Relaxed structures: amorphous Sb20Sn15Te65

A learned potential made each cell by melting and quenching, and DFT then relaxed it at 0 K.

A cell of the glass, with its volume free (Sb20Sn15Te65), relaxed in r2SCAN+rVV10:
100
Lattice="15.1069 0 0 0 15.1069 0 0 0 15.1069" pbc="T T T"
Te 12.395 2.643 0.03
Te 1.885 0.109 0.221
Te 9.408 7.959 0.365
Te 1.027 10.703 0.572
Sb 3.302 5.033 0.932
Sb 14.935 13.293 0.942
Te 8.427 3.625 1.051
Sn 14.703 6.331 1.417
Te 10.313 14.698 1.371
Te 3.896 12.236 1.645
Te 11.815 5.292 1.857
Sb 7.098 0.578 2.008
Sn 13.653 9.208 1.955
Te 12.268 11.731 2.002
Te 4.76 2.22 2.052
Te 0.885 3.852 2.103
Sb 7.078 6.702 2.359
Sb 9.422 10.685 2.383
Sn 3.934 9.229 2.749
Te 12.137 1.249 2.8
Te 6.078 13.197 3.103
Te 11.214 7.609 3.27
Te 4.422 6.179 3.401
Sn 2.32 1.071 3.45
Te 6.867 9.377 3.489
Te 1.679 13.224 3.472
Sn 10.064 3.294 3.602
Te 1.052 7.201 4.033
Te 15.072 9.68 4.469
Te 9.169 12.641 4.483
Te 8.15 1.283 4.614
Te 13.831 3.522 4.653
Te 8.249 5.506 4.699
Sn 6.021 3.386 4.796
Te 14.882 15.059 4.951
Sb 10.871 10.529 5.413
Te 3.539 9.7 5.687
Te 13.1 12.471 5.689
Sb 3.965 12.768 5.74
Te 12.489 7.617 5.833
Te 4.093 0.645 5.871
Te 11.491 3.527 6.129
Sn 15.013 5.649 6.315
Sb 11.459 14.736 6.25
Te 2.462 4.219 6.353
Sn 6.299 9.479 6.799
Sn 1.5 0.397 7.248
Te 6.439 12.427 7.225
Sb 10.175 6.797 7.265
Te 9.539 9.573 7.744
Sb 3.357 7.078 7.779
Te 6.24 3.171 7.894
Te 0.681 8.201 7.917
Te 1.966 12.737 7.859
Te 6.53 5.973 7.959
Te 9.835 13.428 8.255
Te 13.312 0.32 8.392
Te 8.271 1.129 8.421
Te 13.5 11.079 8.522
Sb 1.839 3.004 8.852
Te 14.328 4.147 8.917
Te 10.217 3.662 9.339
Te 4.737 9.06 9.563
Sn 4.544 12.421 9.632
Te 11.665 6.116 9.651
Te 4.759 0.281 9.897
Sb 12.109 13.207 10.006
Te 2.819 5.587 10.255
Sb 0.29 6.973 10.496
Sb 12.366 2.196 10.569
Sb 5.99 6.689 10.716
Te 12.824 9.497 10.765
Sb 7.491 0.344 11.169
Te 8.595 7.631 11.159
Te 7.187 12.107 11.28
Te 0.513 0.739 11.43
Te 10.449 10.966 11.396
Te 1.66 9.342 11.463
Te 7.423 3.268 11.739
Te 10.662 0.142 11.902
Sb 3.287 0.176 12.389
Te 2.809 12.443 12.367
Te 12.026 4.456 12.807
Te 3.124 3.343 13.113
Sn 14.649 10.121 13.142
Te 13.785 12.899 13.142
Sn 8.123 9.641 13.376
Te 14.566 5.653 13.544
Sn 5.37 12.128 13.501
Sn 8.877 5.64 13.587
Sb 0.596 2.236 13.907
Te 5.921 14.984 14.128
Sb 5.938 3.02 14.154
Te 12.348 8.71 14.195
Sn 11.448 11.471 14.208
Te 5.844 5.98 14.284
Sb 9.86 1.591 14.448
Te 5.413 9.366 14.378
Te 1.911 7.273 14.955
Te 8.673 12.207 15.103

A cell of the glass, with its volume free (Sb20Sn15Te65), relaxed in r2SCAN+rVV10:
100
Lattice="15.146 0 0 0 15.146 0 0 0 15.146" pbc="T T T"
Te 11.789 13.867 0.037
Sn 4.793 6.767 0.224
Sb 12.309 10.133 0.18
Sn 8.587 8.668 0.283
Te 2.469 0.49 0.402
Sb 10.168 0.859 0.878
Sb 14.614 2.384 1.189
Te 9.399 4.38 1.223
Te 5.34 4.106 1.308
Te 13.825 5.123 1.388
Te 11.102 7.788 1.525
Te 0.501 13.74 1.47
Te 14.67 9.267 1.587
Te 2.226 6.865 1.671
Sb 6.219 10.746 2.229
Te 5.879 13.713 2.15
Te 9.222 10.929 2.26
Te 3.291 10.228 2.379
Sn 2.612 4.017 2.456
Te 6.5 7.706 2.466
Te 12.107 1.994 2.629
Sn 8.773 13.726 2.665
Sb 2.85 12.839 3.341
Te 7.172 1.912 3.598
Te 12.231 12.74 3.648
Te 2.896 0.901 3.96
Sn 14.447 14.708 4.119
Sn 14.156 10.223 4.34
Te 8.637 5.771 4.643
Te 0.034 3.635 4.66
Te 3.905 4.999 4.899
Sn 5.488 15.027 4.909
Sb 9.602 1.181 5.032
Te 12.861 6.838 5.13
Te 1.388 8.281 5.11
Sn 4.933 7.976 5.186
Te 6.521 10.767 5.284
Te 0.793 12.407 5.27
Te 8.404 13.793 5.636
Te 9.828 9.775 5.656
Sn 6.518 3.868 5.803
Te 4.322 12.295 5.996
Sb 2.32 2.541 6.25
Te 10.868 4.628 6.294
Sb 11.197 12.65 6.347
Sb 0.079 5.915 6.437
Te 12.381 0.171 6.757
Te 7.199 6.856 6.819
Sn 12.117 8.83 6.971
Te 9.118 2.618 7.425
Te 5.025 1.315 7.503
Sb 1.644 9.779 7.608
Te 0.676 0.585 7.669
Te 13.573 11.173 7.682
Te 13.352 3.666 7.89
Sb 8.664 9.601 8.298
Te 3.094 14.433 8.291
Te 4.069 8.46 8.545
Te 2.351 4.333 9.12
Te 0.017 7.919 9.091
Te 11 0.533 9.157
Te 9.519 12.188 9.219
Te 10.908 8.111 9.376
Te 5.68 12.684 9.446
Te 5.085 3.951 9.668
Te 1.456 12.171 10.046
Te 9.574 4.377 10.313
Sb 12.223 3.277 10.439
Sb 2.468 6.95 10.395
Sn 11.972 11.192 10.358
Te 7.748 0.729 10.471
Te 12.772 14.139 10.875
Sn 3.914 10.892 11.038
Te 7.177 7.814 11.246
Te 3.687 0.933 11.554
Sb 14.855 10.145 11.614
Te 13.999 5.434 11.743
Te 5.276 5.884 11.783
Sb 0.469 3.114 11.886
Sb 5.931 14.16 11.859
Sn 9.768 6.667 12.119
Sb 7.972 2.627 12.543
Sn 10.431 14.245 12.691
Te 10.069 10.17 12.987
Sb 1.808 14.495 12.964
Te 1.984 8.893 13.069
Te 12.849 8.354 13.175
Te 10.663 2.03 13.282
Te 8.036 12.136 13.478
Te 14.279 12.167 13.552
Te 14.059 1.492 13.728
Te 2.149 4.475 13.675
Te 3.745 12.539 13.695
Te 4.618 2.407 14.159
Te 6.136 10.24 14.348
Te 7.971 5.823 14.432
Te 6.905 0.806 14.558
Sb 0.349 6.622 14.557
Sn 11.562 5.584 14.742
Sb 1.414 11.043 15.097

A cell of the glass, with its volume free (Sb20Sn15Te65), relaxed in r2SCAN+rVV10:
100
Lattice="15.1827 0 0 0 15.1827 0 0 0 15.1827" pbc="T T T"
Te 12.456 4.204 0.302
Te 1.741 5.362 0.362
Te 13.827 8.289 0.355
Te 7.972 11.474 0.359
Sb 7.788 4.653 0.688
Sb 10.257 9.826 0.697
Te 2.987 9.417 0.994
Te 5.423 2.918 1.204
Te 13.881 13.249 1.347
Sn 2.06 0.544 1.376
Te 5.55 5.926 1.803
Sb 11.436 6.31 1.939
Sn 15.144 3.656 2.119
Sn 0.95 7.609 2.146
Te 7.521 15.035 2.432
Te 6.707 8.412 2.476
Te 5.011 12.094 2.63
Sn 10.142 1.247 2.96
Te 0.971 13.684 2.991
Te 9.468 4.463 3.091
Sn 8.064 12.146 3.312
Te 2.458 2.505 3.402
Te 10.845 13.38 3.54
Te 13.316 1.722 3.639
Sb 4.272 9.308 3.614
Te 14.366 5.836 3.844
Te 12.513 9.434 3.769
Te 9.729 9.171 3.856
Te 3.218 6.467 4.285
Te 0.786 9.669 4.32
Te 4.007 13.721 4.615
Sb 13.003 12.03 4.789
Sn 6.362 0.341 5.069
Sb 0.429 1.099 5.241
Te 6.538 4.459 5.621
Te 9.293 1.772 5.822
Sb 0.898 7.382 5.985
Sn 12.232 2.7 6.301
Te 6.18 9.568 6.273
Te 10.76 5.562 6.362
Te 7.479 13.133 6.379
Te 8.559 7.854 6.52
Sb 10.172 14.257 6.63
Sb 4.624 2.671 6.81
Te 15.124 3.56 6.824
Sn 5.011 6.834 6.814
Sb 3.365 11.186 6.8
Te 0.69 12.385 6.77
Te 13.292 15.045 6.849
Te 11.249 11.348 7.025
Te 13.432 8.473 7.242
Sn 8.402 4.07 7.959
Te 3.035 4.817 7.973
Te 2.595 8.692 8.111
Sb 12.637 5.972 8.514
Te 2.208 0.546 8.761
Te 7.08 6.694 8.954
Sb 15.013 10.107 9.044
Sb 14.912 14.042 9.009
Te 4.377 12.499 9.056
Te 9.486 0.256 9.203
Te 6.11 2.125 9.173
Te 8.512 10.764 9.383
Te 12.596 11.955 9.408
Sn 7.221 13.436 9.374
Te 11.843 2.953 9.501
Sb 0.738 2.824 9.598
Sn 5.694 9.547 10.27
Sn 4.88 4.546 10.37
Te 10.762 6.828 10.446
Te 13.823 1.303 11.025
Te 1.524 12.103 11.027
Te 3.408 7.469 11.313
Te 14.686 5.444 11.609
Sn 3.152 0.044 11.659
Te 14.446 8.947 11.667
Te 10.42 14.089 11.673
Sb 11.778 4.576 11.838
Te 9.015 3.094 11.979
Sb 8.665 11.093 12.185
Te 2.971 3.036 12.286
Te 7.693 8.41 12.326
Sb 14.185 11.725 12.402
Te 4.874 11.21 12.735
Te 7.893 14.579 12.743
Te 6.756 4.867 12.809
Sn 2.199 9.753 12.808
Te 0.48 14.934 12.822
Te 11.212 10.249 13.162
Sb 5.3 2.089 13.712
Te 4.495 6.697 13.804
Sn 14.471 5.863 14.335
Sb 8.698 1.604 14.352
Te 11.326 13.238 14.422
Sb 5.964 9.246 14.545
Te 0.054 1.663 14.941
Te 0.306 11.546 14.947
Te 4.067 14.779 14.854
Te 11.355 0.825 15.018
Te 9.637 7.155 15.015

A cell of the glass, with its volume free (Sb20Sn15Te65), relaxed in r2SCAN+rVV10:
100
Lattice="15.2468 0 0 0 15.2468 0 0 0 15.2468" pbc="T T T"
Sb 14.957 4.504 0.056
Sb 2.882 8.254 0.176
Sb 10.668 0.312 0.261
Te 12.544 2.507 0.638
Sn 14.686 14.075 0.591
Te 12.212 11.409 0.73
Te 14.938 8.577 0.832
Te 1.403 1.045 1
Te 6.019 4.082 1.02
Te 9.132 5.998 1.227
Sb 10.935 8.214 1.248
Te 4.905 10.88 1.395
Sb 2.929 4.215 1.743
Te 1.115 11.936 1.726
Te 5.18 14.91 1.746
Sn 6.271 6.885 1.76
Te 9.34 10.25 2.484
Te 9.203 2.214 2.664
Te 0.236 5.033 2.803
Te 3.561 6.71 2.913
Sb 14.09 1.926 3.04
Te 13.078 14.437 3.009
Sb 2.859 0.181 3.261
Te 9.222 13.994 3.383
Te 6.302 2.825 3.489
Te 10.358 4.589 3.52
Te 12.336 7.136 3.507
Te 7.079 9.037 3.6
Sb 6.431 13.465 3.895
Sb 13.242 9.702 4.266
Te 3.548 2.8 4.364
Te 0.548 8.654 4.921
Te 12.114 2.576 5.136
Te 14.596 12.886 5.121
Sn 6.734 6.096 5.247
Te 3.746 11.769 5.327
Sn 9.49 0.864 5.451
Sb 10.328 12.077 5.474
Te 0.74 1.401 5.609
Te 4.67 8.102 5.832
Te 6.294 0.176 5.957
Te 7.688 11.187 6.326
Te 9.157 7.129 6.543
Sn 1.227 10.947 6.516
Sn 14.462 3.64 6.616
Te 11.917 9.562 6.818
Sn 3.518 14.357 6.842
Te 12.957 6.09 6.99
Te 1.75 5.171 7.124
Sn 13.996 15.016 7.065
Te 10.747 14.018 7.434
Te 5.987 4.304 7.598
Sb 4.912 10.363 7.748
Sb 0.137 7.4 7.93
Te 13.754 11.297 8.245
Sn 7.493 13.579 8.29
Sb 4.37 6.517 8.465
Sn 8.801 9.38 8.465
Te 10.306 3.373 8.583
Te 0.783 13.532 8.672
Te 2.348 9.606 8.851
Sb 8.467 5.643 8.988
Te 14.172 2.436 9.156
Te 4.716 13.185 9.167
Te 2.886 1.457 9.549
Te 6.371 8.247 9.734
Sn 12.605 4.926 9.781
Te 7.455 1.063 9.943
Sn 1.34 4.049 10.132
Te 10.728 7.282 10.156
Te 12.343 11.407 10.642
Sn 5.197 2.98 10.666
Te 15.057 6.451 10.709
Te 8.048 11.942 10.938
Te 10.663 14.917 11.104
Te 3.669 5.555 11.164
Te 0.021 13.949 11.314
Sb 9.57 2.547 11.386
Te 7.727 4.892 12.039
Te 5.509 11.291 11.963
Sb 2.014 0.6 12.145
Te 13.076 9.264 12.286
Sn 7.96 14.558 12.412
Te 0.208 2.73 12.548
Te 12.028 4.002 12.607
Sb 10.138 6.189 12.753
Te 5.099 14.528 12.943
Te 2.398 10.177 13.172
Te 12.325 14.562 13.308
Te 4.991 2.007 13.417
Sb 10.624 11.563 13.638
Te 9.088 9.076 13.857
Te 8.53 1.627 14.176
Te 2.208 5.657 14.307
Te 5.539 7.572 14.313
Sb 14.603 10.754 14.282
Sn 6.652 10.402 14.412
Te 13.379 6.759 14.599
Te 8.494 12.962 14.897
Sb 3.102 12.326 14.968

A cell of the glass, with its volume free (Sb20Sn15Te65), relaxed in r2SCAN+rVV10:
100
Lattice="15.109 0 0 0 15.109 0 0 0 15.109" pbc="T T T"
Te 1.866 6.467 0.091
Sb 4.971 11.779 0.196
Te 2.639 10.053 0.286
Te 7.661 13.528 0.334
Te 10.867 7.681 0.491
Sb 9.68 0.656 0.877
Te 11.074 10.622 1.328
Te 14.698 12.22 1.306
Sb 2.556 3.796 1.395
Sb 13.54 6.136 1.524
Te 3.533 14.425 1.498
Te 5.653 7.418 1.787
Sb 13.322 14.851 1.77
Te 11.752 2.377 2.121
Te 7.576 2.489 2.074
Sn 2.794 8.024 2.471
Te 8.622 10.069 2.598
Te 14.685 8.586 2.931
Te 0.255 4.315 3.021
Te 10.84 13.877 3.016
Te 4.553 4.933 3.065
Sn 1.488 13.322 3.353
Sn 10.163 7.644 3.544
Sb 13.112 10.933 3.462
Te 12.042 5.447 3.798
Te 4.48 11.045 3.777
Sb 5.82 0.994 3.889
Te 3.193 2.504 4.099
Te 14.879 0.391 4.162
Sn 9.178 3.448 4.422
Sb 6.268 8.836 4.515
Te 7.475 13.486 4.484
Te 7.966 6.2 4.712
Sn 1.85 5.367 5.361
Te 0.406 11.639 5.361
Te 11.181 1.174 5.511
Sb 9.552 11.283 5.475
Te 11.525 9.117 5.619
Sn 2.576 9.535 5.595
Sn 12.799 13.805 5.818
Te 3.349 14.406 5.845
Te 0.04 7.792 5.912
Te 6.871 2.402 6.109
Te 4.542 7.394 6.222
Sb 5.474 12.352 6.365
Sn 8.645 14.952 6.834
Te 14.492 4.022 6.895
Te 7.529 9.973 6.992
Te 10.889 5.071 7.198
Te 10.387 12.769 7.799
Sb 1.632 13.062 7.798
Te 8.305 5.768 7.852
Sb 11.817 2.316 8.098
Te 3.17 3.762 8.191
Te 3.359 10.819 8.174
Sb 4.786 0.973 8.419
Te 1.027 1.936 8.415
Te 13.954 10.934 8.371
Te 13.713 14.941 8.469
Te 1.172 7.411 8.614
Te 6.566 13.82 8.722
Te 9.241 1.684 9.14
Te 12.294 6.956 9.153
Sb 14.598 5.205 9.519
Te 9.107 9.303 10.001
Te 2.673 14.926 10.006
Sb 12.763 12.746 10.11
Te 5.677 7.991 10.248
Sn 14.266 8.907 10.349
Te 8.778 4.858 10.605
Te 5.911 2.122 10.806
Sb 4.096 4.372 10.896
Sn 6.678 10.801 11.05
Te 12.527 3.155 11.231
Te 8.828 13.319 11.379
Te 3.219 7.672 11.514
Sb 10.493 0.693 11.64
Sn 15.042 1.526 11.785
Te 1.316 10.324 11.803
Sn 11.374 5.924 11.897
Te 14.877 12.72 12.176
Sb 7.508 6.857 12.263
Te 1.919 3.543 12.463
Te 10.288 8.705 12.52
Te 12.537 10.482 12.57
Te 4.283 12.789 12.736
Te 14.145 6.408 12.764
Sb 6.623 14.975 13.06
Te 8.708 2.065 13.407
Te 5.724 5.21 13.631
Te 6.722 9.721 13.83
Sb 9.833 12.322 13.844
Sn 2.503 14.981 13.854
Sn 14.809 8.965 14.089
Te 11.827 14.311 14.091
Sn 4.308 7.803 14.242
Te 10.09 5.099 14.568
Te 4.793 1.451 14.728
Te 15.037 1.661 14.802
Te 12.735 3.568 14.907
